Relaxed structures: R-3c Al2O3(01-12) on R-3m CdCN2(01-12)

3 cells of Al2O3(01-12) on 4 of CdCN2(01-12), with [20-2-1] along [2-1-10]; the film is strained by +5.0% and −2.6% in the plane and −0.5% along its normal. The learned potential PET-MAD placed the film on the substrate, for up to three pairs of terminations. DFT then relaxed up to 6 Å on each side of the interface, with the rest of the substrate held and the rest of the film rigid, and the same atoms of each slab alone.

The interface (60 Al, 28 C, 28 Cd, 56 N and 90 O atoms), relaxed in r2SCAN+rVV10:
262
Lattice="-7.0657 0 0 -3.5329 -10.5452 0 0 0 50.4" pbc="T T F"
N -8.829 -8.666 7.545
N -5.296 -8.666 7.545
N -5.296 -3.394 7.545
N -1.763 -3.394 7.545
C -8.829 -9.841 7.857
C -5.296 -9.841 7.857
Cd -7.062 -7.275 7.944
Cd -3.53 -7.275 7.944
C -5.296 -4.569 7.857
C -1.764 -4.569 7.857
Cd -7.062 -2.002 7.944
Cd -3.53 -2.002 7.944
N -8.83 -5.762 8.195
N -5.297 -5.762 8.195
N -5.297 -0.49 8.195
N -1.764 -0.49 8.195
N -7.067 -7.413 10.296
N -3.534 -7.413 10.296
N -7.067 -2.14 10.296
N -3.534 -2.14 10.296
Cd -8.833 -5.924 10.633
Cd -5.3 -5.924 10.633
Cd -5.3 -0.651 10.633
Cd -1.767 -0.651 10.633
C -7.066 -8.567 10.704
C -3.533 -8.567 10.704
C -7.066 -3.294 10.704
C -3.533 -3.294 10.704
N -7.065 -9.723 11.111
N -3.532 -9.723 11.111
N -7.065 -4.451 11.111
N -3.532 -4.451 11.111
N -8.832 -6.237 12.994
N -5.299 -6.237 12.994
N -5.299 -0.964 12.994
N -1.766 -0.964 12.994
Cd -7.066 -10.007 13.47
Cd -3.533 -10.007 13.47
C -8.832 -7.371 13.47
C -5.299 -7.371 13.47
Cd -7.066 -4.734 13.47
Cd -3.533 -4.734 13.47
C -5.299 -2.098 13.47
C -1.766 -2.098 13.47
N -8.832 -8.505 13.945
N -5.299 -8.505 13.945
N -5.299 -3.232 13.945
N -1.766 -3.232 13.945
N -7.066 -10.325 15.815
N -3.533 -10.325 15.815
N -7.066 -5.053 15.815
N -3.533 -5.053 15.815
Cd -8.832 -8.823 16.291
Cd -5.299 -8.823 16.291
C -7.066 -6.187 16.291
C -3.533 -6.187 16.291
Cd -5.299 -3.551 16.291
Cd -1.766 -3.551 16.291
C -7.066 -0.914 16.291
C -3.533 -0.914 16.291
N -7.066 -7.321 16.767
N -3.533 -7.321 16.767
N -7.066 -2.049 16.767
N -3.533 -2.049 16.767
N -8.832 -9.142 18.637
N -5.299 -9.142 18.637
N -5.299 -3.869 18.637
N -1.766 -3.869 18.637
C -8.832 -10.276 19.112
C -5.299 -10.276 19.112
Cd -7.066 -7.64 19.112
Cd -3.533 -7.64 19.112
C -5.299 -5.003 19.112
C -1.766 -5.003 19.112
Cd -7.066 -2.367 19.112
Cd -3.533 -2.367 19.112
N -8.832 -6.138 19.588
N -5.299 -6.138 19.588
N -5.299 -0.865 19.588
N -1.766 -0.865 19.588
N -7.095 -8.051 21.483
N -3.478 -8.028 21.466
N -7.066 -2.569 21.468
N -3.55 -2.559 21.461
Cd -5.299 -6.457 21.828
C -7.041 -3.75 21.839
C -3.539 -3.749 21.781
Cd -8.79 -6.402 21.867
Cd -1.764 -1.157 21.938
C -7.08 -9.152 22.015
C -3.527 -9.109 22.033
N -3.537 -4.925 22.103
Cd -5.332 -1.16 22.063
N -7.008 -4.909 22.206
N -7.064 -10.267 22.557
N -3.573 -10.202 22.622
N -5.245 -6.631 24.028
N -8.813 -6.362 24.195
N -1.718 -3.371 24.178
Cd -3.466 -4.985 24.452
N -5.332 -1.61 24.544
C -5.405 -7.69 24.595
C -8.775 -7.493 24.681
Cd -7.091 -5.003 24.729
C -1.68 -2.295 24.723
Cd -7.19 -10.349 24.919
C -5.232 -2.755 24.932
Cd -3.643 -10.106 24.967
N -5.556 -8.736 25.237
N -8.738 -8.59 25.193
N -5.16 -3.944 25.323
N -1.665 -1.174 25.277
O -6.166 -6.445 26.895
O -7.375 -4.146 26.935
O -9.79 -10.107 26.973
O -3.746 -7.633 26.95
O -2.702 -3.053 27.029
O -3.845 -0.626 26.96
Al -9.156 -8.349 27.24
Al -5.473 -8.173 27.167
Al -2.086 -1.355 27.23
Al -5.592 -4.745 27.263
Al -5.521 -1.177 27.445
Al -1.971 -4.66 27.461
O -5.278 -9.957 27.836
O -7.403 -8.564 27.815
O -8.766 -6.425 27.82
O -3.857 -5.063 27.875
O -5.28 -2.911 27.924
O -7.403 -1.563 27.903
Al -7.08 -10.208 28.618
Al -3.607 -6.754 28.603
Al -7.08 -6.705 28.571
Al -3.64 -10.203 28.655
Al -7.125 -3.215 28.667
Al -3.592 -3.163 28.663
O -9.897 -8.516 29.037
O -5.332 -7.464 29.009
O -6.364 -4.968 29.04
O -2.844 -1.456 29.043
O -1.765 -3.933 29.12
O -5.312 -0.4 29.082
O -6.526 -9.743 30.334
O -7.59 -7.287 30.314
O -2.997 -6.242 30.324
O -4.063 -3.778 30.347
O -0.54 -0.263 30.345
O -6.528 -2.714 30.356
Al -9.319 -8.009 30.703
Al -5.811 -8.014 30.699
Al -5.794 -4.5 30.719
Al -2.276 -4.525 30.749
Al -5.807 -0.985 30.737
Al -2.269 -0.982 30.721
O -9.048 -9.678 31.429
O -4.136 -8.305 31.415
O -5.511 -6.167 31.416
O -7.662 -4.791 31.437
O -1.984 -2.649 31.434
O -4.131 -1.273 31.428
Al -7.371 -9.964 32.111
Al -3.85 -9.975 32.113
Al -7.383 -6.46 32.113
Al -3.839 -6.449 32.111
Al -7.371 -2.934 32.111
Al -3.85 -2.945 32.113
O -6.648 -8.233 32.464
O -9.118 -7.179 32.465
O -3.115 -4.718 32.464
O -5.585 -3.664 32.465
O -6.648 -1.203 32.464
O -2.052 -0.149 32.465
O -3.246 -9.505 33.809
O -4.31 -7.044 33.809
O -6.779 -5.99 33.809
O -7.843 -3.529 33.809
O -3.246 -2.475 33.809
O -4.31 -0.014 33.809
Al -9.588 -7.775 34.162
Al -6.044 -7.764 34.16
Al -6.055 -4.26 34.162
Al -2.511 -4.249 34.16
Al -6.044 -0.734 34.16
Al -2.522 -0.745 34.162
O -5.756 -9.435 34.862
O -7.913 -8.061 34.867
O -2.224 -5.92 34.862
O -4.38 -4.546 34.867
O -5.756 -2.405 34.862
O -0.848 -1.031 34.867
Al -7.627 -9.733 35.568
Al -4.082 -9.722 35.566
Al -7.615 -6.207 35.566
Al -4.094 -6.218 35.568
Al -7.627 -2.703 35.568
Al -4.082 -2.691 35.566
O -9.361 -10.452 35.919
O -3.359 -7.991 35.919
O -5.829 -6.937 35.919
O -6.892 -4.476 35.919
O -2.296 -3.422 35.919
O -3.359 -0.961 35.919
O -4.553 -10.316 37.264
O -7.022 -9.263 37.263
O -8.086 -6.801 37.264
O -3.49 -5.748 37.263
O -4.553 -3.286 37.264
O -7.023 -2.233 37.263
Al -6.298 -7.532 37.616
Al -2.755 -7.521 37.615
Al -6.288 -4.006 37.615
Al -2.766 -4.017 37.616
Al -6.298 -0.502 37.616
Al -2.755 -0.491 37.615
O -9.533 -9.193 38.316
O -4.624 -7.819 38.321
O -6 -5.678 38.316
O -8.157 -4.304 38.321
O -2.467 -2.163 38.316
O -4.624 -0.789 38.321
Al -7.86 -9.479 39.016
Al -4.338 -9.489 39.018
Al -7.871 -5.974 39.018
Al -4.327 -5.964 39.016
Al -4.338 -2.459 39.018
Al -7.86 -2.449 39.016
O -6.067 -10.205 39.405
O -7.139 -7.755 39.404
O -2.534 -6.69 39.405
O -3.606 -4.24 39.404
O -6.067 -3.175 39.405
O -7.139 -0.725 39.404
O -8.359 -10.045 40.671
O -3.759 -8.988 40.669
O -4.826 -6.53 40.671
O -7.292 -5.473 40.669
O -1.293 -3.015 40.671
O -3.76 -1.958 40.669
Al -6.556 -7.286 41.126
Al -3.001 -7.261 41.132
Al -3.023 -3.771 41.126
Al -6.534 -3.746 41.132
Al -6.556 -0.256 41.126
Al -3.001 -0.231 41.132
O -6.248 -8.944 41.903
O -8.403 -7.568 41.913
O -2.715 -5.429 41.903
O -4.87 -4.053 41.913
O -6.248 -1.914 41.903
O -1.338 -0.538 41.913
Al -8.235 -9.349 42.386
Al -4.464 -9.118 42.383
Al -4.702 -5.834 42.386
Al -7.997 -5.603 42.383
Al -1.17 -2.319 42.386
Al -4.464 -2.088 42.383
O -9.912 -9.841 42.786
O -3.97 -7.442 42.789
O -6.379 -6.326 42.786
O -7.503 -3.927 42.789
O -2.846 -2.81 42.786
O -3.97 -0.412 42.789

The strained slab of R-3c Al2O3(01-12) alone (60 Al and 90 O atoms), relaxed in r2SCAN+rVV10:
150
Lattice="-7.0657 0 0 -3.5329 -10.5452 0 0 0 30.24" pbc="T T F"
O -9.695 -10.039 7.204
O -3.754 -7.64 7.207
O -6.162 -6.523 7.204
O -7.286 -4.125 7.207
O -2.629 -3.008 7.204
O -3.754 -0.61 7.207
Al -9.198 -8.364 7.607
Al -5.429 -8.135 7.604
Al -5.665 -4.848 7.607
Al -1.896 -4.62 7.604
Al -2.133 -1.333 7.607
Al -5.429 -1.105 7.604
O -5.261 -9.915 8.084
O -7.415 -8.538 8.092
O -8.794 -6.4 8.084
O -3.882 -5.023 8.092
O -5.261 -2.885 8.084
O -7.415 -1.508 8.092
Al -7.105 -10.2 8.861
Al -3.594 -10.224 8.856
Al -7.127 -6.709 8.856
Al -3.572 -6.685 8.861
Al -7.105 -3.17 8.861
Al -3.594 -3.194 8.857
O -9.9 -8.497 9.322
O -5.303 -7.44 9.321
O -6.368 -4.982 9.322
O -1.769 -3.925 9.321
O -2.835 -1.467 9.322
O -5.303 -0.41 9.321
O -6.523 -9.731 10.58
O -7.596 -7.281 10.579
O -2.99 -6.216 10.58
O -4.063 -3.766 10.579
O -6.524 -2.701 10.58
O -0.53 -0.251 10.579
Al -9.325 -7.998 10.976
Al -5.802 -8.006 10.978
Al -5.792 -4.482 10.976
Al -2.269 -4.491 10.978
Al -5.802 -0.976 10.978
Al -2.259 -0.968 10.976
O -9.044 -9.667 11.681
O -4.128 -8.288 11.684
O -5.511 -6.152 11.681
O -7.661 -4.773 11.684
O -1.978 -2.637 11.681
O -4.128 -1.258 11.684
Al -3.847 -9.96 12.363
Al -7.368 -9.949 12.361
Al -7.38 -6.445 12.363
Al -3.835 -6.434 12.361
Al -7.368 -2.919 12.361
Al -3.847 -2.93 12.363
O -6.645 -8.218 12.714
O -9.115 -7.164 12.714
O -3.112 -4.703 12.714
O -5.582 -3.649 12.714
O -6.645 -1.188 12.714
O -2.049 -0.134 12.714
O -7.839 -10.544 14.059
O -3.243 -9.49 14.058
O -4.306 -7.029 14.059
O -6.776 -5.975 14.058
O -7.839 -3.514 14.059
O -3.243 -2.46 14.058
Al -9.585 -7.76 14.412
Al -6.041 -7.749 14.41
Al -6.052 -4.245 14.412
Al -2.508 -4.234 14.41
Al -6.041 -0.719 14.41
Al -2.519 -0.73 14.412
O -5.753 -9.42 15.112
O -7.91 -8.046 15.116
O -2.22 -5.905 15.112
O -4.377 -4.531 15.116
O -5.753 -2.39 15.112
O -0.844 -1.016 15.116
Al -7.623 -9.718 15.817
Al -4.079 -9.707 15.815
Al -7.612 -6.191 15.815
Al -4.09 -6.203 15.817
Al -7.623 -2.688 15.817
Al -4.079 -2.676 15.815
O -9.358 -10.437 16.169
O -3.355 -7.976 16.168
O -5.825 -6.922 16.169
O -6.888 -4.461 16.168
O -2.292 -3.407 16.169
O -3.355 -0.946 16.168
O -4.55 -10.302 17.513
O -7.019 -9.248 17.513
O -8.082 -6.786 17.513
O -3.486 -5.733 17.513
O -4.55 -3.271 17.513
O -7.019 -2.218 17.513
Al -6.295 -7.517 17.866
Al -2.751 -7.506 17.864
Al -6.284 -3.991 17.864
Al -2.762 -4.002 17.866
Al -6.295 -0.487 17.866
Al -2.751 -0.476 17.864
O -9.529 -9.178 18.566
O -4.621 -7.804 18.571
O -5.996 -5.662 18.566
O -8.153 -4.289 18.571
O -2.463 -2.147 18.566
O -4.621 -0.774 18.571
Al -7.857 -9.464 19.266
Al -4.335 -9.474 19.268
Al -7.868 -5.959 19.268
Al -4.324 -5.949 19.266
Al -7.857 -2.434 19.266
Al -4.335 -2.444 19.268
O -6.064 -10.19 19.655
O -7.136 -7.74 19.653
O -2.531 -6.675 19.655
O -3.603 -4.225 19.653
O -6.064 -3.16 19.655
O -7.136 -0.71 19.653
O -8.356 -10.03 20.92
O -3.756 -8.973 20.919
O -4.823 -6.515 20.92
O -7.289 -5.458 20.919
O -1.29 -3 20.92
O -3.756 -1.943 20.919
Al -6.552 -7.271 21.376
Al -2.997 -7.246 21.382
Al -3.019 -3.756 21.376
Al -6.53 -3.731 21.382
Al -6.552 -0.241 21.376
Al -2.997 -0.216 21.382
O -6.244 -8.929 22.153
O -8.4 -7.553 22.163
O -2.711 -5.414 22.153
O -4.867 -4.038 22.163
O -6.244 -1.899 22.153
O -1.334 -0.523 22.163
Al -8.232 -9.334 22.636
Al -4.461 -9.103 22.633
Al -4.699 -5.819 22.636
Al -7.994 -5.588 22.633
Al -1.166 -2.304 22.636
Al -4.461 -2.073 22.633
O -9.908 -9.826 23.036
O -3.966 -7.427 23.039
O -6.375 -6.311 23.036
O -7.499 -3.912 23.039
O -2.842 -2.796 23.036
O -3.966 -0.397 23.039
